Relaxed structures: Pca21 ZrO2(110) on Ia-3 In2O3(110)

2 cells of ZrO2(110) on 1 of In2O3(110), with [1-1-1] along [1-1-1]; the film is strained by −0.2% and −1.8% in the plane and +1.0% along its normal. The learned potential PET-MAD placed the film on the substrate, for up to three pairs of terminations. DFT then relaxed up to 6 Å on each side of the interface, with the rest of the substrate held and the rest of the film rigid, and the same atoms of each slab alone.

The interface (48 In, 152 O and 40 Zr atoms), relaxed in r2SCAN+rVV10:
240
Lattice="8.7904 0 0 -2.9301 8.2877 0 0 0 51.84" pbc="T T F"
O 0.902 1.306 6.695
O 0.32 7.02 6.687
O 5.418 1.057 6.795
In 4.798 3.086 6.911
O 6.845 3.385 6.941
O 3.664 4.838 6.865
In 7.545 1.299 6.995
In 1.691 5.518 6.96
O 5 7.516 6.985
In -1.684 7.495 7.133
In 4.213 0.156 8.311
O 0.865 4.147 8.275
O 3.604 2.319 8.431
In 1.469 2.082 8.609
O 6.551 5.867 8.563
In 4.423 6.233 8.551
O 2.29 6.598 8.707
In -1.246 4.022 8.859
O 2.134 0.012 8.962
O -0.659 1.901 8.993
In 1.678 5.042 10.196
O 5.002 0.757 10.251
O 3.889 4.952 10.271
O 5.015 7.529 10.255
In -1.663 6.976 10.421
In 4.196 2.835 10.458
O 6.278 3.258 10.523
O 1.969 2.919 10.586
O -0.416 5.165 10.572
In 7.112 1.171 10.682
O 1.973 6.181 11.949
O -0.69 8.175 11.885
In 4.199 6.355 11.968
O -0.429 2.224 12.145
In 4.395 0 12.209
In -1.465 4.144 12.209
O 6.29 6.064 12.272
In 1.661 1.933 12.449
O 6.55 0.113 12.532
O 3.887 2.107 12.468
O 6.29 3.129 13.839
O 3.887 5.387 13.843
In -1.269 7.113 13.762
O -0.429 5.049 13.903
In 7.522 1.314 14.003
In 1.661 5.458 14.003
O 1.973 3.35 14.103
O 0.853 0.757 14.166
In 4.199 3.247 14.243
O 0.853 7.533 14.163
O -2.24 6.439 15.538
O 3.783 8.286 15.474
In 7.129 4.283 15.557
O 3.62 1.735 15.733
In 1.465 2.072 15.797
In 4.395 6.216 15.797
O -0.69 2.408 15.861
In 1.661 8.149 16.038
O 5.007 4.146 16.121
O 2.24 5.992 16.057
In 7.522 0.897 17.351
O 2.077 3.387 17.428
O -0.853 4.899 17.432
O 0.957 0.794 17.492
In 4.199 2.83 17.592
In -1.662 6.974 17.592
O 0.429 7.383 17.691
O 5.431 1.015 17.755
In 1.269 5.319 17.832
O 4.903 7.044 17.751
O 7.833 2.037 19.126
In 1.269 2.211 19.145
O 5.17 4.031 19.063
O 2.501 6.368 19.322
In 4.395 0 19.386
O 3.36 1.92 19.45
In -1.465 4.144 19.386
In 4.592 6.077 19.627
O -1.973 6.25 19.645
O 0.69 4.257 19.709
In 4.592 2.969 20.94
O 0.957 1.243 21.02
O 0.429 7.272 21.017
O 5.431 0.905 21.081
In 7.522 1.314 21.18
In 1.661 5.458 21.18
O 6.713 3.389 21.34
O 3.783 4.901 21.344
O 4.903 7.494 21.28
In -1.661 7.391 21.421
O 0.859 4.152 22.644
In 4.178 0.139 22.706
O 3.606 2.311 22.691
In 1.462 2.083 22.941
O 6.547 5.87 22.91
In 4.391 6.218 22.997
O 2.241 6.551 23.051
O 8.103 1.839 23.229
In -1.246 4.002 23.202
O 2.063 0.004 23.278
O 4.922 0.757 24.564
In 1.7 5.064 24.558
O 4.992 7.516 24.643
In 4.203 2.852 24.73
O 3.888 4.967 24.739
In -1.673 6.959 24.73
O 6.298 3.24 24.829
O 1.962 2.912 24.872
O -0.376 5.144 24.924
In 7.06 1.162 24.961
O -0.805 8.178 26.227
In -1.395 4.12 26.537
O 1.973 6.103 26.466
In 4.237 6.394 26.452
In 1.365 8.267 26.526
O -0.55 2.129 26.579
O 6.404 6.018 26.56
In 1.586 1.933 26.67
O 6.371 0.198 26.75
O 3.911 2.13 26.771
O 2.018 3.328 28.186
O 6.239 3.588 28.172
Zr -1.534 7.138 28.196
O 5.104 7.359 28.233
O 3.846 5.145 28.314
Zr 7.403 1.037 28.44
O -0.459 5.173 28.363
O 0.526 7.589 28.399
O 0.958 0.887 28.469
Zr 1.618 5.383 28.496
Zr 4.325 3.113 28.556
O 5.438 1.292 29.03
O -0.577 2.608 29.576
O 2.484 6.795 29.673
Zr 1.401 2.151 30.09
Zr 7.212 4.243 30.128
O -2.157 6.329 30.084
Zr 4.465 6.313 30.072
Zr 4.233 0.13 30.233
O 3.502 2.289 30.296
O 7.51 0.129 30.42
O 5.148 4.234 30.424
O 1.47 4.353 30.386
O 2.194 0.159 30.556
O -0.63 5.145 31.833
O 5.258 1.01 31.883
O 0.569 1.926 31.933
O 3.546 5.984 31.912
O 6.847 3 31.987
O 0.999 7.128 32.014
Zr 4.639 3.027 32.118
Zr -1.217 7.162 32.085
Zr 7.45 1.002 32.246
Zr 1.604 5.135 32.253
O 2.757 3.432 32.74
O 5.685 7.543 32.696
O 2.506 0.534 33.216
O 5.436 4.678 33.216
Zr -1.377 4.135 33.75
Zr 1.553 8.279 33.75
Zr 1.463 2.138 33.881
Zr 4.393 6.282 33.881
O 6.585 0.079 34.002
O 0.725 4.223 34.002
O -0.647 2.069 34.118
O 4.705 2.106 34.088
O -1.155 6.25 34.088
O 2.283 6.213 34.118
O 2.464 2.984 35.561
O 6.571 3.893 35.592
O 5.394 7.128 35.561
O 0.71 8.037 35.592
O 1.107 0.849 35.677
O 4.037 4.993 35.677
Zr 7.68 0.849 35.8
Zr 1.82 4.993 35.8
Zr 4.649 2.98 35.93
Zr -1.212 7.124 35.93
O 5.82 1.296 36.461
O -0.04 5.44 36.461
O -0.307 2.523 36.905
O 2.623 6.667 36.905
Zr 1.671 1.98 37.438
Zr 4.601 6.124 37.438
Zr -1.349 4.127 37.569
Zr 1.581 8.271 37.569
O 3.773 2.067 37.691
O -2.088 6.211 37.691
O 1.892 4.095 37.777
O 5.331 4.058 37.807
O -0.529 8.202 37.807
O 4.823 8.239 37.777
O 5.511 0.829 39.25
O -0.349 4.973 39.25
O 0.828 1.738 39.28
O 3.758 5.881 39.28
O 7.085 2.838 39.366
O 1.225 6.982 39.366
Zr 4.868 2.838 39.489
Zr -0.993 6.982 39.489
Zr 7.696 0.825 39.619
Zr 1.836 4.969 39.619
O 3.008 3.285 40.15
O 5.938 7.429 40.15
O 2.744 0.359 40.594
O 5.674 4.503 40.594
Zr -1.106 3.974 41.067
Zr 1.824 8.118 41.067
Zr 1.667 1.965 41.213
Zr 4.597 6.109 41.213
O 0.971 4.052 41.36
O 3.901 8.196 41.36
O -0.424 1.923 41.515
O 4.913 1.94 41.462
O -0.947 6.084 41.462
O 2.506 6.067 41.515
O 2.69 2.779 42.913
O 6.82 3.635 42.926
O 5.62 6.923 42.913
O 0.96 7.779 42.926
O 1.299 0.697 43.017
O 4.23 4.841 43.017
Zr 7.906 0.651 43.324
Zr 4.851 2.83 43.345
Zr 2.046 4.795 43.324
Zr -1.009 6.974 43.345
O 5.984 1.083 43.737
O 0.124 5.226 43.737
O -0.193 2.204 44.629
O 2.737 6.347 44.629
Zr 1.971 1.844 44.669
Zr -1.229 4.005 44.713
Zr 4.901 5.988 44.669
Zr 1.701 8.149 44.713
O 4.009 1.863 44.96
O -1.851 6.007 44.96
O 1.933 3.773 45.107
O 4.863 7.917 45.107
O 5.597 3.941 45.159
O -0.263 8.085 45.159

The strained slab of Pca21 ZrO2(110) alone (80 O and 40 Zr atoms), relaxed in r2SCAN+rVV10:
120
Lattice="8.7904 0 0 -2.9301 8.2877 0 0 0 30.24" pbc="T T F"
O 2.257 3.214 6.65
O 5.187 7.357 6.65
O 6.271 3.82 6.704
O 0.411 7.964 6.705
O 0.846 1.016 6.844
O 3.776 5.16 6.844
Zr 7.528 0.951 7.079
Zr 4.436 3.233 7.126
Zr 1.668 5.095 7.079
Zr -1.424 7.377 7.126
O 5.483 1.304 7.186
O -0.377 5.447 7.185
O -0.554 2.611 8.07
O 2.376 6.755 8.07
Zr 4.265 0.142 8.489
Zr 1.471 2.138 8.452
Zr 7.195 4.286 8.489
Zr 4.401 6.281 8.452
O 3.575 2.224 8.778
O 6.505 6.368 8.778
O 2.154 0.083 8.889
O 7.427 0.121 8.872
O 5.084 4.226 8.89
O 1.567 4.265 8.872
O 5.298 1 10.29
O 0.613 1.894 10.343
O -0.562 5.144 10.29
O 3.543 6.037 10.343
O 6.85 3.02 10.447
O 0.99 7.164 10.447
Zr 4.647 2.99 10.585
Zr -1.213 7.134 10.585
Zr 7.467 1.038 10.729
Zr 1.607 5.182 10.729
O 2.775 3.464 11.208
O 5.705 7.608 11.208
O 2.514 0.547 11.652
O 5.445 4.691 11.652
Zr 4.492 0.004 12.185
Zr -1.368 4.148 12.185
Zr 1.472 2.151 12.316
Zr 4.402 6.295 12.316
O 6.594 0.092 12.438
O 0.734 4.236 12.438
O 4.714 2.12 12.524
O -1.147 6.263 12.524
O -0.638 2.083 12.553
O 2.292 6.227 12.553
O 2.472 2.998 13.996
O 6.58 3.906 14.027
O 5.403 7.141 13.996
O 0.719 8.05 14.027
O 1.116 0.863 14.113
O 4.046 5.007 14.113
Zr 7.689 0.863 14.235
Zr 1.829 5.006 14.235
Zr 4.658 2.994 14.366
Zr -1.203 7.138 14.366
O 5.829 1.31 14.897
O -0.031 5.454 14.897
O -0.298 2.536 15.34
O 2.632 6.68 15.34
Zr 1.68 1.993 15.874
Zr 4.61 6.137 15.874
Zr -1.341 4.14 16.005
Zr 1.589 8.284 16.005
O 3.782 2.081 16.127
O -2.079 6.225 16.127
O 1.901 4.108 16.212
O 5.34 4.072 16.242
O -0.521 8.215 16.242
O 4.831 8.252 16.212
O 5.52 0.842 17.685
O 0.837 1.751 17.716
O -0.34 4.986 17.685
O 3.767 5.895 17.716
O 7.094 2.852 17.801
O 1.234 6.995 17.801
Zr 4.877 2.851 17.924
Zr -0.984 6.995 17.924
Zr 7.705 0.839 18.054
Zr 1.845 4.982 18.054
O 3.017 3.298 18.585
O 5.947 7.442 18.585
O 2.753 0.372 19.029
O 5.683 4.516 19.029
Zr -1.097 3.988 19.503
Zr 1.833 8.132 19.503
Zr 1.676 1.978 19.648
Zr 4.606 6.122 19.648
O 0.98 4.066 19.795
O 3.91 8.21 19.795
O 4.922 1.954 19.898
O -0.938 6.098 19.898
O -0.415 1.936 19.951
O 2.515 6.08 19.951
O 2.699 2.793 21.349
O 5.629 6.937 21.349
O 6.829 3.648 21.361
O 0.969 7.792 21.361
O 1.308 0.711 21.453
O 4.239 4.854 21.453
Zr 7.915 0.664 21.759
Zr 4.86 2.844 21.78
Zr 2.055 4.808 21.759
Zr -1 6.987 21.78
O 5.993 1.096 22.172
O 0.133 5.24 22.172
Zr 1.979 1.858 23.104
O -0.184 2.217 23.064
Zr -1.22 4.018 23.149
Zr 4.91 6.001 23.104
O 2.746 6.361 23.064
Zr 1.71 8.162 23.149
O 4.018 1.876 23.395
O -1.842 6.02 23.395
O 1.942 3.787 23.543
O 4.872 7.931 23.543
O 5.606 3.954 23.595
O -0.254 8.098 23.595

The interface (48 In, 152 O and 40 Zr atoms), relaxed in r2SCAN+rVV10:
240
Lattice="8.7904 0 0 -2.9301 8.2877 0 0 0 51.84" pbc="T T F"
O 5.238 4.043 6.606
O 7.971 2.082 6.665
O 3.271 1.745 6.837
O 2.665 6.654 6.836
In 1.256 2.319 6.905
In -1.455 4.167 7.026
In 1.458 8.286 7.019
O 0.714 4.318 7.118
O -2.014 6.248 7.139
In 4.649 6.015 7.196
In 4.574 2.972 8.347
O 0.418 7.234 8.533
O 5.415 0.959 8.591
O 0.979 1.196 8.628
In 1.666 5.467 8.608
In 7.533 1.316 8.682
O 3.728 4.884 8.837
O 4.901 7.501 8.831
O 6.699 3.355 8.913
In -1.678 7.342 8.929
O 0.862 4.142 10.128
O 3.621 2.295 10.188
In 4.191 0.141 10.265
O 6.532 5.861 10.432
In 1.471 2.06 10.526
In 4.378 6.213 10.491
O 2.234 6.554 10.527
In -1.255 3.996 10.741
O 8.112 1.843 10.76
O -0.832 8.263 10.812
In 1.661 5.041 12.033
O 5.007 0.755 12.114
O 5.007 7.531 12.11
O 3.887 4.938 12.174
In 4.199 2.83 12.273
In -1.662 6.974 12.273
O 1.973 2.9 12.433
O 6.29 3.239 12.373
O -0.429 5.159 12.437
In 7.129 1.175 12.514
O -0.69 8.175 13.745
O 1.973 6.181 13.808
In 4.199 6.355 13.827
O -0.429 2.224 14.004
In 4.395 0 14.068
In -1.465 4.144 14.068
O 6.29 6.064 14.132
In 1.661 1.933 14.308
O 3.887 2.107 14.327
O 6.55 0.113 14.391
In -1.269 7.113 15.621
O 6.29 3.129 15.699
O 3.887 5.387 15.702
O -0.429 5.049 15.762
In 7.522 1.314 15.862
In 1.661 5.458 15.862
O 0.853 0.757 16.026
O 1.973 3.35 15.962
O 0.853 7.533 16.022
In 4.199 3.247 16.103
O 3.783 8.286 17.333
In 7.129 4.283 17.416
O -2.24 6.439 17.397
O 3.62 1.735 17.593
In 1.465 2.072 17.656
O -0.69 2.408 17.72
In 4.395 6.216 17.656
O 2.24 5.992 17.916
In 1.661 8.149 17.897
O 5.007 4.146 17.98
In 7.522 0.897 19.21
O 2.077 3.387 19.287
O -0.853 4.899 19.291
O 0.957 0.794 19.351
In 4.199 2.83 19.451
In -1.662 6.974 19.451
O 5.431 1.015 19.614
O 4.903 7.044 19.61
O 0.429 7.383 19.55
In 1.269 5.319 19.691
O 5.17 4.031 20.922
O 7.833 2.037 20.985
In 1.269 2.211 21.005
In 4.395 0 21.245
In -1.465 4.144 21.245
O 2.501 6.368 21.181
O 3.36 1.92 21.309
In 4.592 6.077 21.486
O -1.973 6.25 21.505
O 0.69 4.257 21.568
In 4.597 2.967 22.792
O 5.433 0.908 22.936
O 0.972 1.232 22.867
O 0.424 7.289 22.877
In 7.524 1.308 23.02
In 1.66 5.467 23.031
O 4.899 7.489 23.144
O 6.719 3.392 23.203
O 3.777 4.889 23.177
In -1.663 7.39 23.265
O 0.859 4.133 24.486
In 4.216 0.137 24.599
O 3.655 2.275 24.593
In 1.471 2.084 24.803
O 6.555 5.904 24.756
In 4.384 6.193 24.823
O 2.221 6.553 24.871
O 8.108 1.775 25.049
In -1.233 4.013 25.056
O 2.092 0.034 25.164
O 3.858 4.897 26.397
In 1.656 5.033 26.396
O 4.971 0.658 26.556
In 4.293 2.884 26.584
In -1.645 7.055 26.574
O 4.908 7.362 26.601
O 6.443 3.163 26.722
In 7.084 1.04 26.769
O 1.85 2.876 26.763
O -0.447 5.192 26.755
O 2.234 6.047 28.171
O 2.113 0.039 28.288
O -0.355 1.419 28.288
O 6.519 6.186 28.333
O 3.733 2.046 28.411
Zr 4.307 6.218 28.444
Zr 7.19 4.219 28.505
Zr 1.525 2.093 28.648
Zr 1.386 8.286 28.617
O 4.994 4.307 28.664
O 3.42 8.211 28.849
O 0.409 3.896 29.012
O 6.481 2.609 29.663
O 0.527 6.817 29.786
Zr -1.484 7.235 30.134
Zr 4.433 3.108 30.186
Zr 7.506 0.977 30.261
Zr 1.501 5.122 30.273
O 5.204 7.143 30.331
O 2.333 3.014 30.419
O 3.538 5.259 30.425
O 4.359 0.937 30.489
O 0.809 1.002 30.507
O -1.515 5.135 30.487
O 6.479 0.104 31.933
O 5.288 3.425 32
O 0.612 4.253 31.961
O -0.605 7.528 32.004
O 7.829 2.258 32.083
O 1.94 6.399 32.119
Zr 1.252 2.24 32.209
Zr 4.156 6.38 32.151
Zr 4.27 0.091 32.345
Zr 7.21 4.271 32.33
O 3.131 1.821 32.824
O 6.035 5.971 32.814
O 0.44 0.575 33.295
O 3.37 4.718 33.295
Zr 7.253 1.117 33.829
Zr 1.393 5.261 33.829
Zr 4.413 3.114 33.96
Zr -1.447 7.258 33.96
O 5.151 1.03 34.082
O -0.709 5.174 34.082
O 1.171 3.146 34.168
O 6.523 3.183 34.197
O 0.663 7.327 34.197
O 4.101 7.29 34.168
O 3.412 2.268 35.64
O 6.342 6.412 35.64
O 8.095 1.36 35.671
O 2.235 5.504 35.671
O 1.838 0.259 35.757
O 4.769 4.403 35.757
Zr 4.056 0.26 35.879
Zr 6.986 4.403 35.879
Zr 1.227 2.272 36.01
Zr 4.157 6.416 36.01
O 0.056 3.956 36.541
O 2.986 8.1 36.541
O 6.183 2.73 36.984
O 0.322 6.873 36.984
Zr 4.205 3.272 37.518
Zr -1.655 7.416 37.518
Zr 7.225 1.126 37.649
Zr 1.365 5.269 37.649
O 2.103 3.185 37.77
O 5.033 7.329 37.77
O 0.545 1.194 37.886
O 3.983 1.157 37.856
O 3.475 5.338 37.886
O 6.913 5.301 37.856
O 6.225 0.28 39.329
O 0.364 4.423 39.329
O 7.581 2.414 39.445
O 5.048 3.515 39.36
O 1.721 6.558 39.445
O -0.813 7.659 39.36
Zr 1.008 2.415 39.568
Zr 3.938 6.558 39.568
Zr 4.04 0.283 39.698
Zr 6.97 4.427 39.698
O 2.868 1.967 40.229
O 5.798 6.111 40.229
O 0.201 0.75 40.673
O 3.131 4.894 40.673
Zr 6.982 1.278 41.147
Zr 1.122 5.422 41.147
Zr 4.209 3.287 41.292
Zr -1.652 7.431 41.292
O 4.905 1.2 41.439
O -0.955 5.344 41.439
O 0.963 3.312 41.542
O 3.893 7.456 41.542
O 6.3 3.33 41.594
O 0.439 7.473 41.594
O 7.846 1.617 43.005
O 3.186 2.473 42.992
O 1.986 5.761 43.005
O 6.116 6.617 42.992
O 1.646 0.411 43.097
O 4.576 4.555 43.097
Zr 3.83 0.458 43.403
Zr 1.025 2.422 43.424
Zr 6.76 4.602 43.403
Zr 3.955 6.566 43.424
O 5.752 0.026 43.816
O -0.108 4.17 43.816
O 6.069 3.049 44.708
Zr 3.905 3.408 44.748
O 0.208 7.193 44.708
Zr -1.955 7.552 44.748
Zr 7.105 1.248 44.793
Zr 1.245 5.391 44.793
O 1.867 3.39 45.039
O 4.797 7.533 45.039
O 0.279 1.312 45.239
O 3.943 1.479 45.187
O 3.209 5.455 45.239
O -1.918 5.623 45.187

The interface (48 In, 152 O and 40 Zr atoms), relaxed in r2SCAN+rVV10:
240
Lattice="8.7904 0 0 -2.9301 8.2877 0 0 0 53.76" pbc="T T F"
O 5.238 4.043 7.24
O 7.971 2.082 7.299
O 3.271 1.745 7.47
In 1.256 2.319 7.538
O 2.665 6.654 7.469
In -1.455 4.167 7.66
In 1.458 8.286 7.653
O 0.714 4.318 7.752
In 4.649 6.015 7.829
O -2.014 6.248 7.773
In 4.574 2.972 8.981
O 5.415 0.959 9.225
In 1.666 5.467 9.242
O 0.418 7.234 9.167
O 0.979 1.196 9.262
In 7.533 1.316 9.316
O 6.699 3.355 9.547
O 3.728 4.884 9.471
O 4.901 7.501 9.465
In -1.678 7.342 9.562
O 3.621 2.295 10.822
O 0.862 4.142 10.762
In 4.191 0.141 10.898
O 6.532 5.861 11.066
In 4.378 6.213 11.125
In 1.471 2.06 11.159
O 2.234 6.554 11.161
O 8.112 1.843 11.393
In -1.255 3.996 11.375
O -0.832 8.263 11.446
O 5.007 0.755 12.747
In 1.661 5.041 12.667
O 5.007 7.531 12.744
O 3.887 4.938 12.807
In 4.199 2.83 12.907
In -1.662 6.974 12.907
O 6.29 3.239 13.007
In 7.129 1.175 13.148
O 1.973 2.9 13.067
O -0.429 5.159 13.071
O 1.973 6.181 14.442
O -0.69 8.175 14.378
In 4.199 6.355 14.461
O -0.429 2.224 14.638
In 4.395 0 14.701
In -1.465 4.144 14.701
O 6.29 6.064 14.765
In 1.661 1.933 14.942
O 6.55 0.113 15.025
O 3.887 2.107 14.961
O 6.29 3.129 16.332
O 3.887 5.387 16.336
In -1.269 7.113 16.255
O -0.429 5.049 16.396
In 7.522 1.314 16.496
In 1.661 5.458 16.496
O 1.973 3.35 16.596
O 0.853 0.757 16.659
In 4.199 3.247 16.736
O 0.853 7.533 16.656
In 7.129 4.283 18.05
O -2.24 6.439 18.031
O 3.783 8.286 17.967
O 3.62 1.735 18.226
In 1.465 2.072 18.29
In 4.395 6.216 18.29
O -0.69 2.408 18.354
O 2.24 5.992 18.55
In 1.661 8.149 18.531
O 5.007 4.146 18.613
In 7.522 0.897 19.844
O 2.077 3.387 19.921
O -0.853 4.899 19.925
O 0.957 0.794 19.985
In 4.199 2.83 20.085
In -1.662 6.974 20.085
O 5.431 1.015 20.248
O 4.903 7.044 20.244
O 0.429 7.383 20.184
In 1.269 5.319 20.325
O 7.833 2.037 21.619
In 1.269 2.211 21.638
O 5.17 4.031 21.556
O 2.501 6.368 21.815
In 4.395 0 21.879
O 3.36 1.92 21.943
In -1.465 4.144 21.879
In 4.592 6.077 22.119
O -1.973 6.25 22.138
O 0.69 4.257 22.202
In 4.601 2.968 23.413
O 0.967 1.221 23.493
O 0.417 7.296 23.512
O 5.436 0.899 23.563
In 7.514 1.303 23.644
In 1.649 5.476 23.685
O 6.713 3.394 23.809
O 3.775 4.893 23.837
O 4.905 7.49 23.759
In -1.662 7.375 23.922
In 4.225 0.145 25.247
O 3.641 2.269 25.163
O 0.822 4.186 25.194
In 1.46 2.083 25.389
O 6.542 5.905 25.407
In 4.364 6.225 25.453
O 2.22 6.562 25.5
O 8.092 1.824 25.656
In -1.278 4.027 25.671
O 2.103 0.015 25.828
In 1.569 5.031 27.134
O 4.978 7.459 27.108
O 4.99 0.819 27.202
In 4.192 2.893 27.191
O 6.265 3.281 27.228
O 3.804 4.975 27.168
O 1.986 2.771 27.283
In -1.655 7.08 27.284
In 7.159 1.145 27.427
O -0.548 5.223 27.507
O 2.158 6.637 28.399
O -0.458 2.457 28.616
Zr 4.225 6.178 28.906
O -0.666 8.284 29.031
Zr 7.147 4.152 29.055
O 6.363 6.36 29.133
Zr 4.396 0.054 29.154
O 3.715 2.151 29.188
O 6.852 0.03 29.34
Zr 1.578 2.277 29.297
O 1.424 4.28 29.313
O 5.112 4.266 29.428
O -0.745 5.13 30.724
O 0.481 1.499 30.844
O 3.384 5.868 30.795
O 5.112 0.962 30.881
O 6.777 2.915 30.904
O 0.871 7.101 30.897
Zr -1.358 7.154 30.877
Zr 4.549 2.989 30.98
Zr 1.455 5.121 31.127
Zr 7.316 0.881 31.153
O 2.496 3.151 31.354
O 5.518 7.41 31.558
O 2.367 0.418 32.124
O 5.286 4.566 32.188
Zr 7.287 4.106 32.647
Zr 1.407 8.225 32.663
Zr 1.32 2.027 32.786
O 0.63 4.133 32.846
Zr 4.266 6.203 32.767
O 6.463 0.008 32.904
O 8.02 2.009 33.025
O 4.488 2.061 32.994
O 2.158 6.143 33.015
O -1.294 6.198 32.956
O 2.329 2.913 34.451
O 6.436 3.822 34.481
O 5.259 7.057 34.451
O 0.576 7.966 34.481
O 0.972 0.779 34.567
O 3.903 4.922 34.567
Zr 7.545 0.778 34.69
Zr 1.685 4.922 34.69
Zr 4.514 2.909 34.82
Zr -1.347 7.053 34.82
O 5.685 1.226 35.351
O -0.175 5.369 35.351
O -0.442 2.452 35.795
O 2.488 6.596 35.795
Zr 1.536 1.909 36.328
Zr 4.466 6.053 36.328
Zr 7.306 4.056 36.459
Zr 1.446 8.2 36.459
O 3.638 1.997 36.581
O 6.568 6.14 36.581
O 1.758 4.024 36.667
O 5.196 3.987 36.696
O -0.664 8.131 36.696
O 4.688 8.168 36.667
O 5.376 0.758 38.139
O -0.484 4.902 38.139
O 0.693 1.667 38.17
O 3.623 5.811 38.17
O 6.95 2.767 38.256
O 1.09 6.911 38.256
Zr 4.733 2.767 38.378
Zr -1.127 6.911 38.378
Zr 7.562 0.754 38.509
Zr 1.701 4.898 38.509
O 2.873 3.214 39.04
O 5.803 7.358 39.04
O 2.606 0.297 39.483
O 5.536 4.441 39.483
Zr -1.277 3.898 40.017
Zr 1.653 8.041 40.017
Zr 1.563 1.901 40.148
Zr 4.494 6.045 40.148
O 0.825 3.985 40.269
O 3.755 8.129 40.269
O -0.547 1.832 40.385
O 4.805 1.869 40.355
O -1.055 6.013 40.355
O 2.383 5.976 40.385
O 2.566 2.744 41.822
O 5.496 6.888 41.822
O 1.204 0.603 41.926
O 6.672 3.663 41.865
O 4.134 4.747 41.926
O 0.812 7.807 41.865
Zr 7.777 0.627 42.028
Zr 1.917 4.771 42.028
Zr 4.794 2.74 42.17
Zr -1.066 6.884 42.17
O 5.961 1.076 42.776
O 0.101 5.22 42.776
O -0.194 2.331 43.116
O 2.736 6.475 43.116
Zr 1.761 1.74 43.674
Zr 4.691 5.883 43.674
O 3.888 1.795 43.956
Zr -1.2 3.852 43.991
O 2.103 3.884 44.006
O -1.972 5.939 43.956
Zr 1.73 7.995 43.991
O 5.033 8.027 44.006
O 5.41 3.857 44.09
O -0.45 8.001 44.09
O 0.88 1.67 45.452
O 3.81 5.814 45.452
O 5.66 0.583 45.62
Zr 4.983 2.512 45.574
O 7.062 2.623 45.649
O -0.2 4.727 45.62
Zr -0.877 6.656 45.574
O 1.201 6.767 45.649
Zr 8.009 0.636 45.726
Zr 2.149 4.78 45.726
O 3.421 3.34 46.521
O -2.44 7.484 46.521

The strained slab of Pca21 ZrO2(110) alone (80 O and 40 Zr atoms), relaxed in r2SCAN+rVV10:
120
Lattice="8.7904 0 0 -2.9301 8.2877 0 0 0 32" pbc="T T F"
O -0.491 3.013 6.896
O 2.44 7.157 6.897
Zr 1.27 2.284 7.685
Zr 4.2 6.428 7.685
O 2.01 0.061 7.809
Zr 4.059 0.072 7.837
O 3.466 2.064 7.773
O 4.94 4.205 7.809
Zr 6.989 4.216 7.837
O 6.396 6.208 7.773
O 7.572 0.05 7.983
O 1.712 4.194 7.983
O 5.175 0.916 9.331
O -0.685 5.06 9.331
O 0.445 1.952 9.415
Zr 4.446 2.973 9.433
O 3.375 6.095 9.415
Zr -1.414 7.117 9.433
O 6.677 2.936 9.454
O 0.816 7.08 9.454
Zr 7.331 0.916 9.745
Zr 1.47 5.059 9.745
O 2.681 3.416 10.315
O 5.611 7.56 10.315
O 2.383 0.517 10.635
O 5.314 4.661 10.635
Zr 7.263 4.103 11.247
Zr 1.403 8.246 11.247
Zr 1.349 2.076 11.387
Zr 4.279 6.22 11.387
O 6.443 0.01 11.496
O 0.583 4.154 11.496
O 4.583 2.046 11.558
O 8.009 2.01 11.602
O -1.277 6.19 11.558
O 2.149 6.154 11.602
O 2.332 2.918 13.035
O 5.262 7.062 13.035
O 6.439 3.827 13.065
O 0.579 7.971 13.065
O 0.976 0.784 13.151
O 3.906 4.927 13.151
Zr 7.549 0.783 13.274
Zr 1.689 4.927 13.274
Zr 4.517 2.914 13.404
Zr -1.343 7.058 13.404
O 5.689 1.23 13.935
O -0.171 5.374 13.935
O -0.438 2.457 14.379
O 2.492 6.601 14.379
Zr 1.539 1.914 14.912
Zr 4.469 6.058 14.912
Zr 7.31 4.061 15.043
Zr 1.449 8.205 15.043
O 3.641 2.002 15.165
O 6.572 6.145 15.165
O 1.761 4.029 15.251
O 5.2 3.992 15.28
O -0.661 8.136 15.28
O 4.691 8.173 15.251
O 5.38 0.763 16.723
O -0.48 4.907 16.723
O 0.697 1.672 16.754
O 6.954 2.772 16.84
O 3.627 5.816 16.754
O 1.094 6.916 16.84
Zr 4.737 2.772 16.962
Zr -1.124 6.916 16.962
Zr 7.565 0.759 17.093
Zr 1.705 4.903 17.093
O 2.877 3.219 17.624
O 5.807 7.363 17.624
O 2.61 0.302 18.067
O 5.54 4.446 18.067
Zr -1.273 3.903 18.601
Zr 1.657 8.046 18.601
Zr 1.567 1.906 18.732
Zr 4.497 6.05 18.732
O 4.809 1.874 18.939
O 0.829 3.99 18.853
O -1.051 6.018 18.939
O 3.759 8.134 18.853
O -0.543 1.837 18.969
O 2.387 5.981 18.969
O 2.569 2.749 20.406
O 6.676 3.668 20.45
O 5.5 6.893 20.406
O 0.816 7.812 20.45
O 1.207 0.608 20.51
O 4.138 4.752 20.51
Zr 7.781 0.632 20.612
Zr 1.92 4.776 20.612
Zr 4.798 2.745 20.754
Zr -1.063 6.889 20.754
O 5.965 1.081 21.36
O 0.105 5.225 21.36
O -0.191 2.336 21.7
O 2.739 6.48 21.7
Zr 1.764 1.745 22.258
Zr 4.694 5.888 22.258
O 3.892 1.8 22.54
O -1.969 5.944 22.54
Zr -1.196 3.857 22.575
O 2.106 3.889 22.59
Zr 1.734 8.001 22.575
O 5.037 8.032 22.59
O 5.414 3.862 22.674
O -0.446 8.006 22.674
O 0.884 1.675 24.036
O 3.814 5.819 24.036
O 5.664 0.588 24.204
Zr 4.986 2.517 24.158
O 7.065 2.628 24.233
O -0.197 4.732 24.204
Zr -0.874 6.661 24.158
O 1.205 6.772 24.233
Zr 8.013 0.641 24.31
Zr 2.153 4.785 24.31
O 3.424 3.345 25.105
O -2.436 7.489 25.105
